Relaxed crystal structures

KNa2BiF6 (R3), relaxed in r2SCAN:
{"group": "R3", "cell": {"a": 6.064, "c": 14.907}, "sites": [["K", "3a", 0, 0, 0], ["Na", "3a", 0, 0, 0.2239], ["Na", "3a", 0, 0, 0.7345], ["Bi", "3a", 0, 0, 0.5144], ["F", "9b", 0.0391, 0.3435, 0.8028], ["F", "9b", 0.1017, 0.7167, 0.2845]]}

NaBaBiF6 (P3), relaxed in r2SCAN:
{"group": "P3", "cell": {"a": 6.259, "c": 4.027}, "sites": [["Bi", "1b", "1/3", "2/3", 0.185], ["Ba", "1c", "2/3", "1/3", 0.7743], ["Na", "1a", 0, 0, 0.5154], ["F", "3d", 0.3704, 0.3137, 0.2758], ["F", "3d", 0.6105, 0.7231, 0.7885]]}

NaSrSbF6 (P3), relaxed in r2SCAN:
{"group": "P3", "cell": {"a": 6.094, "c": 3.89}, "sites": [["Sb", "1b", "1/3", "2/3", 0.16], ["Sr", "1c", "2/3", "1/3", 0.7768], ["Na", "1a", 0, 0, 0.487], ["F", "3d", 0.3833, 0.3106, 0.2781], ["F", "3d", 0.6103, 0.7134, 0.8138]]}

NaCaSbF6 (P3), relaxed in r2SCAN:
{"group": "P3", "cell": {"a": 5.989, "c": 3.719}, "sites": [["Sb", "1b", "1/3", "2/3", 0.16], ["Ca", "1c", "2/3", "1/3", 0.7702], ["Na", "1a", 0, 0, 0.4875], ["F", "3d", 0.3909, 0.3089, 0.2697], ["F", "3d", 0.6136, 0.7024, 0.7973]]}

NaYSnF6 (P3), relaxed in r2SCAN:
{"group": "P3", "cell": {"a": 6.15, "c": 3.627}, "sites": [["Sn", "1b", "1/3", "2/3", 0.16], ["Y", "1c", "2/3", "1/3", 0.7568], ["Na", "1a", 0, 0, 0.4203], ["F", "3d", 0.4086, 0.3036, 0.2575], ["F", "3d", 0.6394, 0.6917, 0.7643]]}

Na3LuSb2F12 (P3), relaxed in r2SCAN:
{"group": "P3", "cell": {"a": 5.964, "c": 7.505}, "sites": [["Sb", "1b", "1/3", "2/3", 0.082], ["Sb", "1b", "1/3", "2/3", 0.5847], ["Lu", "1c", "2/3", "1/3", 0.392], ["Na", "1c", "2/3", "1/3", 0.9168], ["Na", "1a", 0, 0, 0.2723], ["Na", "1a", 0, 0, 0.7586], ["F", "3d", 0.3916, 0.3005, 0.1755], ["F", "3d", 0.382, 0.3011, 0.6098], ["F", "3d", 0.6053, 0.6884, 0.4031], ["F", "3d", 0.616, 0.707, 0.9102]]}

Na3LuSb2F12 (Pc), relaxed in r2SCAN:
{"group": "Pc", "cell": {"a": 5.896, "b": 7.537, "c": 12.049, "beta": 119.63}, "sites": [["Sb", "2a", 0.6667, 0.6863, 0.1667], ["Sb", "2a", 0.6666, 0.1864, 0.1659], ["Lu", "2a", 0.3356, -0.0093, 0.3348], ["Na", "2a", 0.3254, 0.4735, 0.3326], ["Na", "2a", -0.0004, 0.8771, 0.0051], ["Na", "2a", 0.007, 0.3595, 0.0025], ["F", "2a", 0.3099, 0.7795, 0.1984], ["F", "2a", 0.102, 0.7634, 0.3535], ["F", "2a", 0.5971, 0.78, 0.9492], ["F", "2a", 0.2981, 0.2113, 0.1899], ["F", "2a", 0.0787, 0.2067, 0.3456], ["F", "2a", 0.6443, 0.1988, 0.9644], ["F", "2a", 0.6891, 0.0094, 0.3004], ["F", "2a", 0.9186, -0.0012, 0.1599], ["F", "2a", 0.3893, 0.0096, 0.0399], ["F", "2a", 0.7001, 0.5186, 0.3053], ["F", "2a", 0.9073, 0.5107, 0.1449], ["F", "2a", 0.3792, 0.5204, 0.0455]]}

Na3LuSb2F12 (P3), relaxed in r2SCAN:
{"group": "P3", "cell": {"a": 6.001, "c": 7.411}, "sites": [["Lu", "1b", "1/3", "2/3", 0.14], ["Sb", "1b", "1/3", "2/3", 0.6645], ["Sb", "1c", "2/3", "1/3", 0.4195], ["Na", "1c", "2/3", "1/3", 0.9253], ["Na", "1a", 0, 0, 0.3052], ["Na", "1a", 0, 0, 0.9062], ["F", "3d", 0.3264, 0.302, 0.106], ["F", "3d", 0.3906, 0.2894, 0.6067], ["F", "3d", 0.5987, 0.6769, 0.3587], ["F", "3d", 0.5836, 0.6767, 0.8569]]}

Na2Ca2LuSbF12 (P3), no spin, relaxed in r2SCAN:
{"group": "P3", "cell": {"a": 5.954, "c": 7.174}, "sites": [["Lu", "1b", "1/3", "2/3", 0.14], ["Sb", "1b", "1/3", "2/3", 0.6286], ["Ca", "1c", "2/3", "1/3", 0.4099], ["Ca", "1c", "2/3", "1/3", 0.916], ["Na", "1a", 0, 0, 0.2716], ["Na", "1a", 0, 0, 0.7915], ["F", "3d", 0.3906, 0.3227, 0.1675], ["F", "3d", 0.3858, 0.3087, 0.6544], ["F", "3d", 0.5979, 0.6991, 0.4052], ["F", "3d", 0.6179, 0.7003, 0.9261]]}
